Relaxed structures from a DFT study of these cases:
- bis(ethylcyclopentadienyl)ruthenium adsorbed on a full inhibitor layer of pivalic acid (bound by tBuCOOH → C5H9O2* + ½ H2; 3.9 per nm²) on bare TiN(100)
- the reaction Ru(EtCp)2 → C14H17Ru* + H* (by C-H scission, on the surface's metal atoms; Ru(EtCp)2 = bis(ethylcyclopentadienyl)ruthenium) at a full inhibitor layer of pivalic acid (bound by tBuCOOH → C5H9O2* + ½ H2; 3.9 per nm²) on bare TiN(100)
- the reaction [C5H9O2]* + Ru(EtCp)2 → EtCp* + [C5H9O2]Ru(EtCp)* (Ru(EtCp)2 = bis(ethylcyclopentadienyl)ruthenium) at a full inhibitor layer of pivalic acid (bound by tBuCOOH → C5H9O2* + ½ H2; 3.9 per nm²) on bare TiN(100)
- bis(ethylcyclopentadienyl)ruthenium adsorbed on a full inhibitor layer of pivalic acid (bound by tBuCOOH → C5H9O2* + ½ H2; 3.9 per nm²), less one molecule per cell, on bare TiN(100)
- the reaction [C5H9O2]* + Ru(EtCp)2 → EtCp* + [C5H9O2]Ru(EtCp)* (Ru(EtCp)2 = bis(ethylcyclopentadienyl)ruthenium) at a full inhibitor layer of pivalic acid (bound by tBuCOOH → C5H9O2* + ½ H2; 3.9 per nm²), less one molecule per cell, on bare TiN(100)

They can include metastable forms and reference structures, such as a clean host or a free molecule. Learned potentials proposed many of the starting structures, and made any amorphous part.

A slab (C44H72N80O12RuTi80), relaxed in r2SCAN+rVV10 with the first 80 atoms held:
289
Lattice="13.3585 0 0 0 13.3585 0 0 0 30" pbc="T T F"
N 0 0 6
N 6.679 0 6
Ti 4.676 0.668 6
Ti 11.355 0.668 6
N 2.672 1.336 6
N 9.351 1.336 6
Ti 0.668 2.004 6
Ti 7.347 2.004 6
N 5.343 2.672 6
N 12.023 2.672 6
Ti 3.34 3.34 6
Ti 10.019 3.34 6
N 1.336 4.008 6
N 8.015 4.008 6
Ti 6.011 4.676 6
Ti 12.691 4.676 6
N 4.008 5.343 6
N 10.687 5.343 6
Ti 2.004 6.011 6
Ti 8.683 6.011 6
N 0 6.679 6
N 6.679 6.679 6
Ti 4.676 7.347 6
Ti 11.355 7.347 6
N 2.672 8.015 6
N 9.351 8.015 6
Ti 0.668 8.683 6
Ti 7.347 8.683 6
N 5.343 9.351 6
N 12.023 9.351 6
Ti 3.34 10.019 6
Ti 10.019 10.019 6
N 1.336 10.687 6
N 8.015 10.687 6
Ti 6.011 11.355 6
Ti 12.691 11.355 6
N 4.008 12.023 6
N 10.687 12.023 6
Ti 2.004 12.691 6
Ti 8.683 12.691 6
Ti 0 0 8.112
Ti 6.679 0 8.112
N 4.676 0.668 8.112
N 11.355 0.668 8.112
Ti 2.672 1.336 8.112
Ti 9.351 1.336 8.112
N 0.668 2.004 8.112
N 7.347 2.004 8.112
Ti 5.343 2.672 8.112
Ti 12.023 2.672 8.112
N 3.34 3.34 8.112
N 10.019 3.34 8.112
Ti 1.336 4.008 8.112
Ti 8.015 4.008 8.112
N 6.011 4.676 8.112
N 12.691 4.676 8.112
Ti 4.008 5.343 8.112
Ti 10.687 5.343 8.112
N 2.004 6.011 8.112
N 8.683 6.011 8.112
Ti 0 6.679 8.112
Ti 6.679 6.679 8.112
N 4.676 7.347 8.112
N 11.355 7.347 8.112
Ti 2.672 8.015 8.112
Ti 9.351 8.015 8.112
N 0.668 8.683 8.112
N 7.347 8.683 8.112
Ti 5.343 9.351 8.112
Ti 12.023 9.351 8.112
N 3.34 10.019 8.112
N 10.019 10.019 8.112
Ti 1.336 10.687 8.112
Ti 8.015 10.687 8.112
N 6.011 11.355 8.112
N 12.691 11.355 8.112
Ti 4.008 12.023 8.112
Ti 10.687 12.023 8.112
N 2.004 12.691 8.112
N 8.683 12.691 8.112
N 0 0 10.23
Ti 4.687 0.679 10.234
Ti 11.336 0.662 10.217
Ti 0.693 2.004 10.219
N 12.022 2.67 10.229
Ti 3.359 3.312 10.216
Ti 9.998 3.349 10.227
N 1.337 4.009 10.234
Ti 6.028 4.662 10.248
Ti 12.664 4.68 10.219
N 4.014 5.339 10.237
Ti 2.001 6.009 10.222
Ti 8.672 5.997 10.234
N 13.357 6.684 10.237
Ti 11.356 7.35 10.222
Ti 4.702 7.354 10.204
N 2.669 8.013 10.232
N 9.349 8.02 10.243
Ti 0.649 8.709 10.214
Ti 7.336 8.689 10.221
Ti 3.333 10.014 10.228
Ti 10.028 10.046 10.232
Ti 6.023 11.345 10.226
Ti 12.693 11.341 10.218
N 4.012 12.021 10.244
Ti 2.006 12.685 10.231
Ti 8.675 12.695 10.219
N 6.679 0 10.27
N 2.68 1.326 10.252
N 9.345 1.34 10.265
Ti 7.347 2.006 10.259
N 5.353 2.67 10.277
N 8.012 4.003 10.277
N 10.678 5.348 10.254
N 6.683 6.676 10.263
N 5.339 9.354 10.252
N 12.014 9.352 10.252
N 1.337 10.69 10.264
N 8.02 10.687 10.252
N 10.688 12.028 10.259
Ti 0.024 0.003 12.213
Ti 12.036 2.684 12.222
Ti 1.335 4.014 12.217
Ti 4.001 5.341 12.221
Ti 13.351 6.673 12.225
Ti 2.663 8.013 12.21
Ti 9.361 8.03 12.226
Ti 3.987 12.006 12.232
N 4.689 0.632 12.316
N 11.398 0.692 12.262
N 10.039 3.324 12.295
N 3.322 3.366 12.301
N 8.67 6.051 12.314
N 4.643 7.331 12.272
N 0.677 8.654 12.305
N 7.368 8.695 12.308
N 5.981 11.331 12.304
N 12.687 11.383 12.291
N 8.692 12.695 12.258
Ti 2.677 1.339 12.367
Ti 9.346 1.338 12.372
N 0.675 2.01 12.351
N 7.351 1.996 12.403
Ti 5.341 2.658 12.408
Ti 8.023 4.018 12.408
N 6.001 4.679 12.375
N 12.697 4.676 12.375
Ti 10.689 5.346 12.365
N 2.001 6.011 12.382
Ti 6.678 6.695 12.373
N 11.356 7.351 12.352
Ti 5.349 9.348 12.356
Ti 12.023 9.364 12.367
N 3.325 10.007 12.361
N 10.023 10.027 12.369
Ti 1.317 10.673 12.391
Ti 8.018 10.683 12.363
Ti 10.689 12.028 12.363
N 2.003 12.684 12.376
Ti 6.682 13.335 12.395
O 9.727 1.112 14.412
O 2.945 1.487 14.381
H 12.786 2.273 14.438
O 8.39 4.247 14.441
O 10.399 5.243 14.384
O 6.356 6.963 14.426
O 5.344 8.963 14.391
O 12.302 9.489 14.384
O 7.897 10.971 14.364
O 10.771 12.492 14.406
O 6.859 12.959 14.422
O 4.924 2.545 14.464
O 0.965 10.46 14.461
H 0.139 0.06 14.792
C 10.655 0.335 14.784
H 3.197 6.492 14.826
C 5.561 7.828 14.9
C 3.898 2.049 15.006
H 11.214 2.92 15.035
C 9.363 4.829 14.991
C 13.321 9.911 15.005
C 7.423 11.971 14.976
C 12.089 2.324 15.288
H 4.536 5.4 15.274
C 3.888 6.207 15.629
C 12.958 0.032 15.749
C 11.714 0.909 15.74
H 3.163 8.867 15.678
H 12.71 12.353 15.949
H 8.142 6.944 15.957
H 12.641 2.844 16.075
H 9.884 7.215 16.139
C 4.715 7.414 16.106
H 12.767 7.551 16.117
H 1.163 7.803 16.09
H 1.56 2.283 16.369
H 2.387 3.844 16.358
H 0.303 0.387 16.506
C 3.718 2.12 16.521
C 9.292 5.154 16.481
H 3.283 5.829 16.457
C 9.023 6.671 16.538
C 3.776 8.536 16.518
C 13.34 9.609 16.506
H 9.661 11.642 16.479
C 7.509 11.938 16.499
H 2.804 0.146 16.552
H 8.311 0.587 16.64
H 7.237 4.475 16.621
H 11.443 5.334 16.587
C 0.235 8.09 16.588
H 11.184 9.342 16.617
H 6.346 10.121 16.602
H 8.742 10.154 16.608
H 5.353 11.579 16.607
H 2.013 10.375 16.715
H 6.569 0.508 16.777
C 2.394 2.842 16.792
H 4.538 0.137 16.897
H 5.832 2.435 16.928
H 4.881 3.911 16.906
H 4.323 9.404 16.884
C 8.774 11.196 16.928
H 6.258 6.185 17.012
C 6.285 11.144 16.973
C 7.49 0 17.051
C 3.61 0.685 17.053
C 11.106 0.962 17.149
H 8.416 3.283 17.127
C 8.181 4.351 17.146
C 11.973 9.889 17.133
H 11.725 10.95 17.096
H 10.22 1.598 17.168
C 4.867 2.861 17.195
H 10.824 3.813 17.25
C 10.633 4.883 17.159
C 1.064 10.393 17.245
C 5.591 6.998 17.286
H 3.116 8.191 17.316
H 0.092 5.418 17.424
H 0.774 11.437 17.368
H 10.821 13.326 17.498
H 8.868 6.978 17.576
H 0.295 7.786 17.636
H 6.194 7.836 17.645
H 11.845 1.369 17.844
H 2.244 2.944 17.868
H 8.87 11.227 18.016
H 3.405 0.709 18.127
H 4.955 6.66 18.109
H 6.255 11.125 18.066
H 7.573 13.341 18.141
H 8.059 4.66 18.188
H 10.643 5.313 18.163
H 11.988 9.585 18.182
H 1.213 9.967 18.24
H 4.747 2.81 18.281
C 0.523 5.097 18.359
H 2.304 6.44 18.59
H 12.511 3.452 19.013
C 1.698 5.63 18.972
C 0.03 4.052 19.199
H 11.168 7.565 19.276
H 9.752 5.491 20.146
H 0.064 8.831 20.069
C 1.945 4.923 20.192
C 11.728 7.364 20.179
C 0.903 3.947 20.329
Ru 0.003 5.928 20.293
C 12.923 8.031 20.594
H 3.945 4.492 20.74
H 11.117 3.581 21.046
H 3.467 6.16 20.982
C 3.122 5.128 21.093
H 0.787 3.256 21.15
C 10.164 5.517 21.159
C 11.395 6.37 21.156
H 9.449 3.53 21.643
C 10.381 4.097 21.665
H 9.406 6.011 21.779
C 13.338 7.454 21.834
C 12.401 6.429 22.176
H 0.85 7.738 22.406
C 2.847 4.826 22.561
H 2.577 3.779 22.709
H 10.749 4.091 22.692
H 2.021 5.438 22.928
H 12.446 5.803 23.055
H 3.728 5.029 23.171

A slab (C44H72N80O12RuTi80), relaxed in r2SCAN+rVV10 with the first 80 atoms held:
289
Lattice="13.3585 0 0 0 13.3585 0 0 0 30" pbc="T T F"
N 0 0 6
N 6.679 0 6
Ti 4.676 0.668 6
Ti 11.355 0.668 6
N 2.672 1.336 6
N 9.351 1.336 6
Ti 0.668 2.004 6
Ti 7.347 2.004 6
N 5.343 2.672 6
N 12.023 2.672 6
Ti 3.34 3.34 6
Ti 10.019 3.34 6
N 1.336 4.008 6
N 8.015 4.008 6
Ti 6.011 4.676 6
Ti 12.691 4.676 6
N 4.008 5.343 6
N 10.687 5.343 6
Ti 2.004 6.011 6
Ti 8.683 6.011 6
N 0 6.679 6
N 6.679 6.679 6
Ti 4.676 7.347 6
Ti 11.355 7.347 6
N 2.672 8.015 6
N 9.351 8.015 6
Ti 0.668 8.683 6
Ti 7.347 8.683 6
N 5.343 9.351 6
N 12.023 9.351 6
Ti 3.34 10.019 6
Ti 10.019 10.019 6
N 1.336 10.687 6
N 8.015 10.687 6
Ti 6.011 11.355 6
Ti 12.691 11.355 6
N 4.008 12.023 6
N 10.687 12.023 6
Ti 2.004 12.691 6
Ti 8.683 12.691 6
Ti 0 0 8.112
Ti 6.679 0 8.112
N 4.676 0.668 8.112
N 11.355 0.668 8.112
Ti 2.672 1.336 8.112
Ti 9.351 1.336 8.112
N 0.668 2.004 8.112
N 7.347 2.004 8.112
Ti 5.343 2.672 8.112
Ti 12.023 2.672 8.112
N 3.34 3.34 8.112
N 10.019 3.34 8.112
Ti 1.336 4.008 8.112
Ti 8.015 4.008 8.112
N 6.011 4.676 8.112
N 12.691 4.676 8.112
Ti 4.008 5.343 8.112
Ti 10.687 5.343 8.112
N 2.004 6.011 8.112
N 8.683 6.011 8.112
Ti 0 6.679 8.112
Ti 6.679 6.679 8.112
N 4.676 7.347 8.112
N 11.355 7.347 8.112
Ti 2.672 8.015 8.112
Ti 9.351 8.015 8.112
N 0.668 8.683 8.112
N 7.347 8.683 8.112
Ti 5.343 9.351 8.112
Ti 12.023 9.351 8.112
N 3.34 10.019 8.112
N 10.019 10.019 8.112
Ti 1.336 10.687 8.112
Ti 8.015 10.687 8.112
N 6.011 11.355 8.112
N 12.691 11.355 8.112
Ti 4.008 12.023 8.112
Ti 10.687 12.023 8.112
N 2.004 12.691 8.112
N 8.683 12.691 8.112
Ti 4.688 0.672 10.247
Ti 11.334 0.663 10.208
N 2.68 1.323 10.249
Ti 0.694 2.006 10.212
N 12.021 2.67 10.226
Ti 3.361 3.312 10.213
Ti 9.995 3.35 10.225
N 1.338 4.008 10.228
Ti 12.667 4.68 10.217
N 4.017 5.341 10.234
Ti 2.002 6.008 10.221
Ti 8.669 5.995 10.239
N -0.001 6.683 10.234
Ti 11.355 7.344 10.216
Ti 4.707 7.359 10.212
N 2.673 8.014 10.236
N 9.348 8.018 10.241
Ti 0.653 8.706 10.212
Ti 7.333 8.691 10.222
N 12.013 9.349 10.241
Ti 3.339 10.019 10.237
Ti 10.024 10.045 10.224
Ti 6.016 11.348 10.238
Ti 12.695 11.338 10.209
N 10.686 12.028 10.249
Ti 2.013 12.678 10.237
Ti 8.668 12.698 10.218
N 0.001 13.357 10.224
N 6.677 0.001 10.279
N 9.342 1.342 10.264
Ti 7.343 2.008 10.271
N 5.352 2.669 10.288
N 8.011 4.003 10.285
Ti 6.033 4.664 10.254
N 10.678 5.347 10.251
N 6.684 6.678 10.269
N 5.34 9.357 10.258
N 1.339 10.687 10.265
N 8.017 10.689 10.253
N 4.013 12.02 10.25
N 11.401 0.691 12.248
Ti 12.041 2.679 12.214
Ti 1.337 4.018 12.216
Ti 4.012 5.346 12.21
Ti 13.352 6.673 12.221
Ti 2.67 8.009 12.217
Ti 9.362 8.025 12.223
N 8.695 12.698 12.25
Ti 0.02 13.357 12.202
N 4.684 0.638 12.341
N 0.67 2.008 12.324
N 10.041 3.32 12.288
N 3.319 3.366 12.275
N 8.676 6.049 12.327
N 4.651 7.336 12.302
N 11.355 7.346 12.343
N 0.672 8.647 12.293
N 7.372 8.702 12.305
Ti 12.006 9.364 12.342
N 5.988 11.337 12.321
N 12.686 11.378 12.281
Ti 3.983 12.007 12.262
Ti 10.69 12.027 12.342
Ti 2.662 1.323 12.351
Ti 9.351 1.341 12.366
N 7.349 2 12.418
Ti 5.327 2.65 12.421
Ti 8.025 4.024 12.424
N 6.002 4.685 12.388
N 12.702 4.674 12.368
Ti 10.697 5.342 12.362
N 2.006 6.014 12.372
Ti 6.677 6.709 12.391
Ti 5.35 9.353 12.373
N 3.325 10.003 12.371
N 10.022 10.026 12.353
Ti 1.306 10.664 12.386
Ti 8.022 10.683 12.368
N 1.993 12.681 12.38
Ti 6.687 13.335 12.415
O 12.23 9.457 14.347
O 10.756 12.479 14.35
O 9.787 1.131 14.415
O 2.775 1.577 14.387
H 12.946 2.065 14.404
O 10.473 5.173 14.376
O 6.456 7.063 14.446
O 5.426 9.056 14.435
O 7.978 10.983 14.372
O 6.976 12.986 14.447
O 4.734 2.665 14.494
O 8.446 4.216 14.468
O 0.938 10.319 14.463
H 2.607 4.806 14.634
H 3.945 12.631 14.634
H 13.356 13.014 14.713
C 10.679 0.31 14.772
C 3.586 2.387 14.934
H 1.267 3.673 14.924
H 11.403 2.81 14.967
C 9.455 4.745 15.005
C 5.758 7.971 14.99
C 13.31 9.705 14.959
C 7.602 12.026 14.983
H 4.002 6.155 15.126
C 12.248 2.175 15.243
H 3.205 7.737 15.235
H 2.656 11.598 15.302
C 2.095 4.218 15.394
H 0.957 7.316 15.436
H 4.359 11.163 15.526
C 3.655 11.993 15.484
H 12.551 7.219 15.608
C 11.779 0.796 15.729
C 12.934 13.158 15.715
C 3.78 6.989 15.79
H 12.803 2.689 16.028
H 8.315 6.832 16.013
C 3.022 3.209 16.106
H 1.661 4.912 16.117
C 0.112 7.568 16.084
H 12.614 12.175 16.057
H 4.804 4.43 16.209
H 10.061 7.076 16.162
C 5.079 7.615 16.32
H 10.07 11.816 16.334
H 0.39 0.143 16.351
H 8.451 0.813 16.405
C 0.047 9.085 16.352
H 3.079 0.407 16.466
C 9.456 5.025 16.508
H 6.255 5.808 16.534
H 2.183 9.37 16.505
H 9.166 10.334 16.502
C 7.887 12.074 16.485
H 1.438 1.8 16.552
H 11.622 5.225 16.572
C 9.202 6.546 16.578
H 3.167 6.63 16.617
H 11.248 9.128 16.612
H 7.425 4.261 16.713
H 4.305 9.621 16.659
H 6.861 10.209 16.722
C 3.691 12.908 16.714
C 9.208 11.376 16.821
H 6.799 0.542 16.915
C 4.153 3.869 16.87
H 4.706 13.29 16.852
C 7.816 0.153 16.993
H 0.242 7.034 17.03
H 5.81 11.61 16.952
C 2.138 2.442 17.084
C 10.822 4.755 17.144
C 5.891 6.629 17.14
C 1.285 9.559 17.087
C 6.804 11.216 17.132
C 11.236 0.933 17.157
H 10.378 1.605 17.19
H 8.67 3.151 17.244
H 11.025 3.688 17.217
C 8.385 4.206 17.221
C 4.708 8.781 17.215
C 12.147 9.392 17.166
H 1.238 10.63 17.284
H 4.762 3.106 17.361
H 12.093 10.452 17.426
H 3.757 4.535 17.639
H 9.077 6.853 17.619
H 6.75 7.133 17.582
H 10.933 13.33 17.57
H 1.557 3.161 17.67
H 12.021 1.347 17.796
H 2.718 1.845 17.786
H 5.568 9.115 17.791
H 3.948 8.456 17.929
H 9.355 11.398 17.905
H 8.128 0.197 18.04
H 5.286 6.231 17.956
H 1.375 9.047 18.049
C 3.172 12.354 18.013
H 12.168 8.821 18.097
H 10.829 5.166 18.157
H 6.97 11.167 18.213
H 1.238 0.102 18.265
H 8.266 4.551 18.251
C 1.934 12.728 18.639
H 4.707 10.872 18.69
C 3.766 11.362 18.861
H 5.723 1.618 19.116
H 3.387 2.77 19.847
C 1.767 11.973 19.836
C 5.129 1.368 19.984
C 2.903 11.122 19.972
H 7.126 12.888 19.951
Ru 3.574 13.194 20.008
C 3.894 1.973 20.368
H 0.926 12.029 20.51
H 3.08 10.42 20.773
H 5.838 10.949 20.886
C 5.47 0.37 20.954
C 6.726 12.918 20.968
H 7.507 10.963 21.484
C 6.556 11.499 21.495
H 7.475 0.085 21.574
C 3.462 1.356 21.579
C 4.431 0.371 21.94
H 2.565 1.596 22.129
H 6.189 11.497 22.523
H 4.386 13.093 22.81
